Relaxed crystal structures

YMnO3 (R3), relaxed in r2SCAN+U:
{"group": "R3", "cell": {"a": 5.45, "c": 13.484}, "sites": [["Y", "3a", 0, 0, 0], ["Y", "3a", 0, 0, 0.4987], ["Mn", "3a", 0, 0, 0.2276], ["Mn", "3a", 0, 0, 0.7244], ["O", "9b", 0.4135, 0.024, 0.9687], ["O", "9b", 0.9965, 0.5948, 0.4655]]}

LaMnO3 (Imma), relaxed in r2SCAN+U:
{"group": "Imma", "cell": {"a": 5.514, "b": 7.848, "c": 5.585}, "sites": [["La", "4e", 0, 0.25, 0.4928], ["Mn", "4a", 0, 0, 0], ["O", "4e", 0, 0.25, 0.9222], ["O", "8g", 0.25, 0.0428, 0.25]]}
